Relaxed structures: Ba4NiO6

One point defect at a time was put into Ba4NiO6: Ni vacancy; Ba vacancy (6-fold site); Li interstitial. The perfect cell has 44 atoms. Its lattice was held, and the atoms relaxed.

Ba4NiO6 (R-3c), relaxed in r2SCAN:
{"group": "R-3c", "cell": {"a": 10.082, "c": 12.657}, "sites": [["Ba", "6a", 0, 0, 0.25], ["Ba", "18e", 0, 0.3705, 0.25], ["Ni", "6b", 0, 0, 0], ["O", "36f", 0.0186, 0.1686, 0.4106]]}

Ba4NiO6 (R-3c), relaxed in PBEsol:
{"group": "R-3c", "cell": {"a": 9.978, "c": 12.53}, "sites": [["Ba", "6a", 0, 0, 0.25], ["Ba", "18e", 0, 0.3694, 0.25], ["Ni", "6b", 0, 0, 0], ["O", "36f", 0.0177, 0.1695, 0.41]]}

A neutral Ni vacancy in Ba4NiO6 (R-3c), 44-atom cell, spin-polarized, relaxed in r2SCAN:
{"group": "R-3", "cell": {"a": 10.082, "c": 25.315}, "sites": [["Ba", "6c", 0, 0, 0.1159], ["Ba", "6c", 0, 0, 0.3757], ["Ba", "18f", 0.0044, 0.6274, 0.8709], ["Ba", "18f", 0.0071, 0.3829, 0.6272], ["Ni", "3b", 0, 0, 0.5], ["Ni", "6c", 0, 0, 0.2492], ["O", "18f", 0.0132, 0.1598, 0.5445], ["O", "18f", 0.0218, 0.856, 0.795], ["O", "18f", 0.0254, 0.8585, 0.2943], ["O", "18f", 0.0395, 0.2222, 0.0578]]}

A neutral Ni vacancy in Ba4NiO6 (R-3c), 44-atom cell, spin-polarized, relaxed in PBEsol:
{"group": "R-3", "cell": {"a": 9.978, "c": 25.059}, "sites": [["Ba", "6c", 0, 0, 0.1152], ["Ba", "6c", 0, 0, 0.3753], ["Ba", "18f", 0.0042, 0.6279, 0.8711], ["Ba", "18f", 0.0077, 0.383, 0.6273], ["Ni", "3b", 0, 0, 0.5], ["Ni", "6c", 0, 0, 0.2489], ["O", "18f", 0.0125, 0.161, 0.5449], ["O", "18f", 0.0219, 0.855, 0.7956], ["O", "18f", 0.0259, 0.8581, 0.2941], ["O", "18f", 0.0405, 0.2238, 0.0574]]}

A neutral Ba vacancy (6-fold site) in Ba4NiO6 (R-3c), 44-atom cell, spin-polarized, relaxed in r2SCAN:
{"group": "R32", "cell": {"a": 10.082, "c": 25.315}, "sites": [["Ba", "3a", 0, 0, 0], ["Ba", "6c", 0, 0, 0.2499], ["Ba", "9d", 0, 0.6295, 0], ["Ba", "9e", 0, 0.644, 0.5], ["Ba", "18f", 0.007, 0.3756, 0.2469], ["Ni", "6c", 0, 0, 0.1255], ["Ni", "6c", 0, 0, 0.3743], ["O", "18f", 0.0157, 0.1658, 0.1702], ["O", "18f", 0.0169, 0.8489, 0.919], ["O", "18f", 0.0173, 0.8522, 0.4173], ["O", "18f", 0.0177, 0.1682, 0.6702]]}

A neutral Ba vacancy (6-fold site) in Ba4NiO6 (R-3c), 44-atom cell, spin-polarized, relaxed in PBEsol (doubtful):
{"group": "R32", "cell": {"a": 9.978, "c": 25.059}, "sites": [["Ba", "3a", 0, 0, 0], ["Ba", "6c", 0, 0, 0.2506], ["Ba", "9d", 0, 0.6317, 0], ["Ba", "9e", 0, 0.6459, 0.5], ["Ba", "18f", 0.0095, 0.3767, 0.2468], ["Ni", "6c", 0, 0, 0.1257], ["Ni", "6c", 0, 0, 0.3755], ["O", "18f", 0.0147, 0.166, 0.1708], ["O", "18f", 0.0164, 0.8483, 0.9192], ["O", "18f", 0.0165, 0.1687, 0.67], ["O", "18f", 0.0169, 0.8493, 0.4182]]}

A neutral Li interstitial in Ba4NiO6 (R-3c), 44-atom cell, spin-polarized, relaxed in r2SCAN:
45
Lattice="-5.0409 8.7312 0 5.0409 8.7312 0 0 -5.8208 -8.4383" pbc="T T T"
Ni -5.007 2.907 -8.365
O -2.061 -1.285 -7.924
O 1.568 -0.155 -7.451
Ba 1.882 2.599 -7.361
O 4.115 4.271 -7.382
Ba -3.574 5.794 -7.415
Ba 0.254 6.001 -7.411
O -0.6 1.522 -7.31
O -0.701 10.186 -7.256
O -3.462 3.19 -7.161
Ba 1.879 9.361 -6.691
Ni 0.152 0.12 -6.152
O -1.501 5.699 -5.447
O 0.694 -1.523 -5.262
O 1.022 4.6 -5.306
Ba 3.169 6.238 -5.331
Ba -1.156 2.986 -5.205
O 0.703 7.372 -5.202
Ba -1.811 8.444 -5.233
Ba -0.218 11.696 -5.238
O 1.2 1.465 -4.97
O -1.396 0.192 -4.937
Ni 0.027 5.864 -4.161
Ba -3.176 5.416 -3.465
O 1.515 11.435 -3.381
O -0.994 10.259 -3.191
O -0.785 13.1 -3.244
Ba 0.264 -0.128 -3.059
Ba 1.843 3.241 -3.091
O -0.686 4.38 -3.078
O 1.553 6.007 -2.972
O -1.006 7.089 -3.027
Ba 1.342 8.708 -3.016
Ni -0.071 11.611 -2.16
Ba -1.876 2.545 -1.188
O 0.834 12.923 -1.244
O 0.733 1.415 -1.074
O 3.545 8.514 -1.137
Ba 3.672 5.822 -1.045
Ba -1.807 9.028 -0.951
O 0.671 10.182 -0.955
Ba -0.181 5.764 -0.908
O -3.946 7.238 -0.908
O -1.576 11.775 -0.899
Li -3.267 5.474 -0.641

A neutral Li interstitial in Ba4NiO6 (R-3c), 44-atom cell, spin-polarized, relaxed in PBEsol:
45
Lattice="-4.989 8.6412 0 4.989 8.6412 0 0 -5.7608 -8.3531" pbc="T T T"
Ni -4.954 2.881 -8.283
O -2.053 -1.28 -7.826
O 1.567 -0.141 -7.374
Ba 1.858 2.58 -7.289
O 4.072 4.253 -7.304
Ba -3.518 5.737 -7.343
Ba 0.262 5.941 -7.34
O -0.604 1.508 -7.245
O -0.708 10.071 -7.179
O -3.413 3.16 -7.085
Ba 1.852 9.26 -6.606
Ni 0.149 0.117 -6.09
O -1.492 5.645 -5.405
O 1.011 4.536 -5.257
Ba 3.145 6.17 -5.288
O 0.698 -1.509 -5.206
Ba -1.158 2.952 -5.157
O 0.702 7.303 -5.151
Ba -1.789 8.364 -5.175
Ba -0.214 11.578 -5.192
O -1.385 0.183 -4.875
O 1.174 1.464 -4.92
Ni 0.024 5.798 -4.117
Ba -3.147 5.364 -3.443
O 1.511 11.313 -3.363
O -0.989 10.131 -3.175
O -0.786 12.974 -3.215
Ba 1.822 3.204 -3.059
Ba 0.268 -0.127 -3.025
O -0.693 4.322 -3.039
O -1.004 7.018 -2.975
Ba 1.341 8.611 -2.98
O 1.547 5.934 -2.929
Ni -0.071 11.484 -2.146
Ba -1.852 2.524 -1.183
O 0.833 12.793 -1.237
O 0.734 1.421 -1.071
O 3.496 8.436 -1.134
Ba 3.629 5.764 -1.033
Ba -0.176 5.686 -0.886
O -3.919 7.173 -0.894
Ba -1.782 8.923 -0.942
O 0.67 10.06 -0.94
O -1.566 11.646 -0.882
Li -3.224 5.44 -0.643
